Relaxed structures: P63/mmc Ti2AlN(0001) on I-42d ZnSiAs2(110)

11 cells of Ti2AlN(0001) on 2 of ZnSiAs2(110), with [5-4-10] along [1-10]; the film is strained by +3.9% and −1.6% in the plane and −0.5% along its normal. The learned potential PET-MAD placed the film on the substrate, for up to three pairs of terminations. DFT then relaxed up to 6 Å on each side of the interface, with the rest of the substrate held and the rest of the film rigid, and the same atoms of each slab alone.

The interface (22 Al, 48 As, 22 N, 24 Si, 44 Ti and 24 Zn atoms), relaxed in r2SCAN+rVV10:
184
Lattice="4.6433 6.4012 0 -8.8246 6.4012 0 0 0 50.4" pbc="T T F"
As -5.364 3.942 7.47
As 1.37 3.942 7.47
As -3.099 6.998 7.775
As 3.635 6.998 7.775
Zn -0.705 3.013 8.269
Si -5.171 6.024 8.292
Si 1.563 6.024 8.292
Zn -2.796 9.414 8.269
Zn -4.47 3.272 9.714
Zn 2.264 3.272 9.714
Si -8.789 6.389 9.802
Si -2.055 6.389 9.802
As -6.554 7.196 9.766
As 0.18 7.195 9.766
As -2.142 4.024 9.907
As -4.233 10.425 9.907
As -1.049 0.818 11.76
Si -1.048 3.183 11.821
As 1.19 3.961 11.837
Zn -5.44 6.41 11.824
Zn 1.294 6.41 11.824
As -3.14 7.219 11.76
Si -3.139 9.584 11.821
As -0.901 10.363 11.837
As -2.178 3.96 13.734
As -4.268 10.362 13.734
Zn 0 0 13.783
Si -4.412 3.201 13.783
Si 2.322 3.201 13.783
Zn -2.091 6.401 13.783
As -6.531 7.242 13.833
As 0.202 7.242 13.833
As -5.486 4.041 15.711
As 1.248 4.041 15.711
Zn -1.045 3.201 15.76
Si -5.458 6.401 15.76
Si 1.276 6.401 15.76
As -3.223 7.161 15.81
As 3.511 7.161 15.81
Zn -3.136 9.602 15.76
Si 0 0 17.737
Zn -4.412 3.201 17.737
Zn 2.322 3.201 17.737
Si -2.091 6.401 17.737
As -6.59 7.161 17.688
As 0.144 7.161 17.688
As -2.119 4.041 17.787
As -4.21 10.442 17.787
As -1.074 0.841 19.665
Si -1.045 3.201 19.715
Zn -5.458 6.401 19.715
Zn 1.276 6.401 19.715
As -3.164 7.242 19.665
Si -3.136 9.602 19.715
As 1.189 3.96 19.764
As -0.901 10.362 19.764
As -2.178 3.96 21.642
As -4.268 10.362 21.642
Zn 0 0 21.691
Si -4.412 3.201 21.691
Si 2.322 3.201 21.691
Zn -2.091 6.401 21.691
As -6.531 7.242 21.741
As 0.202 7.242 21.741
As -5.486 4.041 23.619
As 1.248 4.041 23.619
Zn -1.045 3.201 23.668
Si -5.458 6.401 23.668
Si 1.276 6.401 23.668
As -3.223 7.161 23.718
As 3.511 7.161 23.718
Zn -3.136 9.602 23.668
Zn -4.402 3.206 25.616
Si -8.772 6.38 25.6
As -6.533 7.118 25.624
As 0.134 7.184 25.593
Zn -6.516 9.541 25.62
As -2.155 4.065 25.684
Si -2.107 6.426 25.668
As -4.251 10.427 25.708
As -1.058 0.786 27.475
Zn 1.313 6.257 27.48
Si -1.181 3.151 27.62
As 1.057 3.859 27.581
As -5.496 3.996 27.628
Si -3.071 9.694 27.616
Zn -5.396 6.442 27.724
As -3.051 7.274 27.682
Zn -1.559 6.979 29.611
Zn -0.055 0.592 29.651
As -2.317 3.351 29.753
Si 1.626 3.491 29.814
As -6.183 7.64 29.765
Si -0.598 9.547 29.798
As -3.647 10.411 29.815
As 1.164 6.518 29.885
Ti -1.973 1.47 31.676
Ti -1.071 4.427 31.678
Ti -5.09 9.096 31.682
Ti 0.897 2.028 31.769
Ti -3.944 3.86 31.784
Ti 1.785 4.982 31.799
Ti -5.914 6.095 31.782
Ti -3.099 6.713 31.829
Ti -0.243 7.348 31.78
Ti -2.186 9.609 31.754
Ti -4.162 11.916 31.803
N -0.723 2.678 32.844
N 2.141 3.217 32.944
N -2.667 5 32.896
N 0.176 5.582 32.912
N 3.048 6.151 32.899
N -7.545 6.692 32.911
N -4.717 7.321 32.9
N -1.847 7.886 32.942
N 1.065 8.503 32.868
N -3.801 10.205 32.946
N -5.574 4.365 32.952
Ti -0.363 0.926 34.04
Ti -2.318 3.241 34.047
Ti 1.436 6.75 34.048
Ti 0.524 3.82 34.054
Ti -4.312 5.562 34.082
Ti -1.432 6.145 34.066
Ti -6.304 7.886 34.057
Ti -3.456 8.479 34.068
Ti -0.556 9.06 34.075
Ti -5.42 10.789 34.071
Ti -2.54 11.382 34.093
Al -1.971 1.534 36.287
Al 0.899 2.116 36.287
Al -3.956 3.862 36.287
Al -1.085 4.443 36.287
Al 1.786 5.025 36.287
Al -5.941 6.189 36.287
Al -3.07 6.771 36.287
Al -0.199 7.353 36.287
Al -5.054 9.099 36.287
Al -2.184 9.681 36.287
Al -4.168 12.009 36.287
Ti -0.349 0.932 38.482
Ti -2.334 3.26 38.482
Ti 0.537 3.842 38.482
Ti -4.318 5.588 38.482
Ti -1.448 6.169 38.482
Ti 1.423 6.751 38.482
Ti -6.303 7.915 38.482
Ti -3.432 8.497 38.482
Ti -0.561 9.079 38.482
Ti -5.417 10.825 38.482
Ti -2.546 11.407 38.482
N -0.715 2.675 39.63
N 2.156 3.257 39.63
N -5.571 4.421 39.63
N -2.7 5.003 39.63
N 0.171 5.585 39.63
N 3.042 6.166 39.63
N -7.555 6.748 39.63
N -4.684 7.33 39.63
N -1.813 7.912 39.63
N 1.057 8.494 39.63
N -3.798 10.24 39.63
Ti -1.968 1.507 40.789
Ti 0.903 2.089 40.789
Ti -3.953 3.835 40.789
Ti -1.082 4.417 40.789
Ti 1.789 4.999 40.789
Ti -5.937 6.163 40.789
Ti -3.067 6.744 40.789
Ti -0.196 7.326 40.789
Ti -5.051 9.072 40.789
Ti -2.18 9.654 40.789
Ti -4.165 11.982 40.789
Al -0.345 0.895 43.01
Al -2.33 3.223 43.01
Al 0.541 3.805 43.01
Al -4.314 5.551 43.01
Al -1.444 6.132 43.01
Al 1.427 6.714 43.01
Al -6.299 7.878 43.01
Al -3.428 8.46 43.01
Al -0.557 9.042 43.01
Al -5.413 10.788 43.01
Al -2.542 11.37 43.01

The strained slab of P63/mmc Ti2AlN(0001) alone (22 Al, 22 N and 44 Ti atoms), relaxed in r2SCAN+rVV10:
88
Lattice="4.6433 6.4012 0 -8.8246 6.4012 0 0 0 25.6" pbc="T T F"
Ti -1.969 1.478 7.179
Ti 0.902 2.06 7.179
Ti -3.953 3.806 7.179
Ti -1.083 4.388 7.179
Ti 1.788 4.97 7.179
Ti -5.938 6.134 7.179
Ti -3.067 6.716 7.179
Ti -0.196 7.298 7.179
Ti -5.052 9.043 7.179
Ti -2.181 9.625 7.179
Ti -4.165 11.953 7.179
N -0.712 2.643 8.294
N 2.159 3.225 8.294
N -5.568 4.389 8.294
N -2.697 4.971 8.294
N 0.174 5.553 8.294
N 3.045 6.135 8.294
N -7.552 6.717 8.294
N -4.682 7.299 8.294
N -1.811 7.881 8.294
N 1.06 8.463 8.294
N -3.795 10.209 8.294
Ti -0.343 0.897 9.448
Ti -2.328 3.225 9.448
Ti 0.543 3.807 9.448
Ti -4.313 5.552 9.448
Ti -1.442 6.134 9.448
Ti 1.429 6.716 9.448
Ti -6.297 7.88 9.448
Ti -3.426 8.462 9.448
Ti -0.555 9.044 9.448
Ti -5.411 10.79 9.448
Ti -2.54 11.372 9.448
Al -1.969 1.511 11.68
Al 0.902 2.093 11.68
Al -3.953 3.838 11.68
Al -1.083 4.42 11.68
Al 1.788 5.002 11.68
Al -5.938 6.166 11.68
Al -3.067 6.748 11.68
Al -0.196 7.33 11.68
Al -5.052 9.076 11.68
Al -2.181 9.658 11.68
Al -4.166 11.986 11.68
Ti -0.347 0.909 13.875
Ti -2.331 3.237 13.875
Ti 0.54 3.819 13.875
Ti -4.316 5.564 13.875
Ti -1.445 6.146 13.875
Ti 1.426 6.728 13.875
Ti -6.3 7.892 13.875
Ti -3.43 8.474 13.875
Ti -0.559 9.056 13.875
Ti -5.414 10.802 13.875
Ti -2.543 11.384 13.875
N -0.712 2.652 15.023
N 2.158 3.234 15.023
N -5.568 4.398 15.023
N -2.697 4.98 15.023
N 0.174 5.561 15.023
N 3.045 6.143 15.023
N -7.553 6.725 15.023
N -4.682 7.307 15.023
N -1.811 7.889 15.023
N 1.06 8.471 15.023
N -3.795 10.217 15.023
Ti -1.966 1.484 16.181
Ti 0.905 2.066 16.181
Ti -3.95 3.812 16.181
Ti -1.079 4.394 16.181
Ti 1.791 4.976 16.181
Ti -5.935 6.139 16.181
Ti -3.064 6.721 16.181
Ti -0.193 7.303 16.181
Ti -5.049 9.049 16.181
Ti -2.178 9.631 16.181
Ti -4.162 11.959 16.181
Al -0.343 0.872 18.402
Al -2.327 3.2 18.402
Al 0.544 3.782 18.402
Al -4.312 5.527 18.402
Al -1.441 6.109 18.402
Al 1.43 6.691 18.402
Al -6.296 7.855 18.402
Al -3.426 8.437 18.402
Al -0.555 9.019 18.402
Al -5.41 10.765 18.402
Al -2.539 11.347 18.402
